Relaxed surfaces of Lu2WO6 (P2/c)

Miller indices refer to the conventional cell with roughly a = 7.5 Å, b = 5.3 Å, c = 11.2 Å, beta = 104.6°. A slab's termination, or an adsorbate's site, needn't be the most stable one. Unless it was free, the lattice is the bulk crystal's, which may come from another functional.

A (001) slab (16 Lu, 48 O and 8 W atoms), relaxed in r2SCAN:
72
Lattice="7.5362 0 0 0 10.5166 0 0 0 26.0664" pbc="T T F"
O 5.954 10.356 7.478
O 2.444 2.496 7.616
Lu 0.869 1.067 7.912
Lu 4.303 1.351 7.872
O 6.464 2.561 7.9
O 2.703 10.403 7.913
O 4.82 8.079 8.839
O 0.472 4.459 9.006
O 0.339 9.643 8.971
W 6.002 9.43 9.1
O 5.368 5.342 9.202
W 6.356 3.855 9.25
Lu 2.453 8.966 9.424
O 4.489 2.821 9.451
Lu 2.429 3.498 9.512
O 1.168 7.203 9.744
O 4.878 0.203 9.76
O 1.055 1.844 9.903
Lu 5.16 6.848 10.931
O 6.292 8.728 10.864
O 6.457 3.383 11.023
O 2.5 5.129 10.997
O 2.315 10.309 11.096
O 3.169 7.71 11.278
Lu 5.023 1.716 11.354
W 1.381 6.564 11.391
O 2.925 2.38 11.548
O 7.175 5.967 11.483
O 7.07 0.74 11.585
W 1.291 1.253 11.723
O 4.727 5.431 12.698
O 1.023 7.987 12.676
O 4.699 0.15 12.814
O 0.893 2.667 12.931
Lu 3.108 9.221 12.94
Lu 6.747 9.537 12.965
Lu 3.004 3.962 13.126
Lu 6.901 4.279 13.101
O 5.218 7.925 13.136
O 1.413 5.408 13.253
O 1.385 0.173 13.368
O 5.089 2.729 13.39
W 4.821 6.511 14.343
O 6.578 5.999 14.482
O 3.187 7.638 14.519
O 6.473 0.709 14.583
W 4.731 1.305 14.675
Lu 1.089 6.974 14.712
O 2.943 2.452 14.788
O 3.797 5.051 14.971
O 7.191 8.642 15.043
Lu 0.952 1.589 15.136
O 3.612 10.388 15.07
O 7.356 3.47 15.202
O 5.057 7.103 16.164
O 4.944 1.945 16.322
O 1.234 5.461 16.306
Lu 3.659 3.707 16.642
O 1.622 8.079 16.615
Lu 3.683 8.756 16.555
W 7.293 9.114 16.816
O 0.744 0.084 16.865
W 0.11 4.171 16.966
O 5.773 4.385 17.095
O 5.64 9.717 17.061
O 1.291 2.821 17.228
O 3.408 5.145 18.153
Lu 5.243 6.325 18.155
Lu 1.809 6.609 18.195
O 7.184 7.82 18.167
O 3.668 7.754 18.45
O 0.158 5.097 18.588

A (11-1) slab (24 Lu, 72 O and 12 W atoms), relaxed in r2SCAN:
108
Lattice="9.1893 0 0 3.8443 11.1537 0 0 0 28.0427" pbc="T T F"
O 4.827 3.31 7.399
O 4.864 6.252 7.377
O 11.615 8.276 7.796
O 9.215 9.554 7.991
Lu 4.547 8.35 8.16
O 6.697 0.568 8.38
W 4.549 4.76 8.356
W 10.914 9.967 8.507
O 2.701 5.035 8.603
O 3.686 10.297 8.627
Lu 4.705 1.495 9.082
O 2.473 1.281 9.211
O 8.99 6.95 9.19
O 5.966 4.939 9.5
Lu 11.04 6.837 9.549
O 5.971 9.085 9.743
O 8.61 3.129 9.785
O 4.068 3.357 9.883
O 4.122 7.238 9.886
Lu 8.211 8.804 9.869
Lu 1.898 3.25 9.964
Lu 8.008 5.292 10.148
O 10.648 9.242 10.149
Lu 5.023 11.111 10.325
O 8.296 11.033 10.537
O 6.258 2.083 10.733
O 10.146 5.117 10.766
O 7.03 7.16 10.938
O 8.217 0.351 11.088
W 8.014 2.167 11.279
W 5.314 7.689 11.313
O 0.891 2.034 11.465
Lu 5.118 3.774 11.744
O 11.278 7.152 11.787
O 4.249 9.173 11.799
O 7.365 4.158 11.885
O 2.78 4.047 12.046
O 4.838 6.077 12.05
O 8.726 9.109 11.988
Lu 11.203 9.497 12.282
O 6.211 11.076 12.307
W 8.189 11.045 12.405
O 4.196 1.747 12.565
W 10.826 5.528 12.567
O 6.092 0.033 13.006
O 9.103 6.084 13.024
O 6.054 8.057 13.148
O 8.017 2.152 13.182
Lu 2.111 2.218 13.259
Lu 8.21 7.949 13.744
O 10.139 4.012 13.878
O 5.49 4.087 13.94
Lu 7.95 4.302 14.014
O 2.78 5.874 13.973
Lu 5.246 9.963 14.029
O 10.416 8.391 14.07
O 7.707 10.178 14.103
O 12.246 10.253 14.164
Lu 4.986 6.316 14.299
Lu 7.241 0.893 14.784
O 1.335 0.959 14.86
O 7.143 6.208 14.895
O 3.26 3.078 15.037
O 4.093 8.181 15.019
O 5.156 1.365 15.478
W 11.56 8.737 15.476
W 5.008 3.22 15.638
O 6.985 3.189 15.736
Lu 1.993 4.768 15.76
O 8.358 8.188 15.993
O 10.416 10.218 15.996
O 4.47 5.156 16.055
O 8.947 5.091 16.243
O 5.832 10.107 16.158
O 11.108 7.113 16.255
Lu 8.079 10.491 16.298
O 8.461 1.077 16.578
W 7.882 6.576 16.73
W 1.338 0.944 16.764
O 1.135 2.76 16.955
O 6.166 7.105 17.105
O 3.094 1.029 17.309
O 12.239 9.147 17.277
O 4.9 3.232 17.506
Lu 8.173 3.154 17.717
O 2.548 5.023 17.894
Lu 5.188 8.973 17.895
Lu 11.298 11.015 18.079
Lu 4.985 5.461 18.174
O 9.075 7.027 18.157
O 9.128 10.908 18.159
O 7.226 5.18 18.3
O 4.586 11.136 18.258
Lu 11.346 7.427 18.493
O 7.23 9.326 18.543
O 6.879 1.831 18.832
O 4.206 7.315 18.853
Lu 4.647 1.616 18.961
O 9.51 3.968 19.415
O 10.495 9.23 19.44
W 2.282 4.298 19.535
O 2.655 2.543 19.663
W 8.647 9.505 19.687
Lu 8.649 5.914 19.883
O 3.981 4.71 20.052
O 10.771 5.989 20.247
O 8.369 10.955 20.644
O 8.333 8.013 20.666
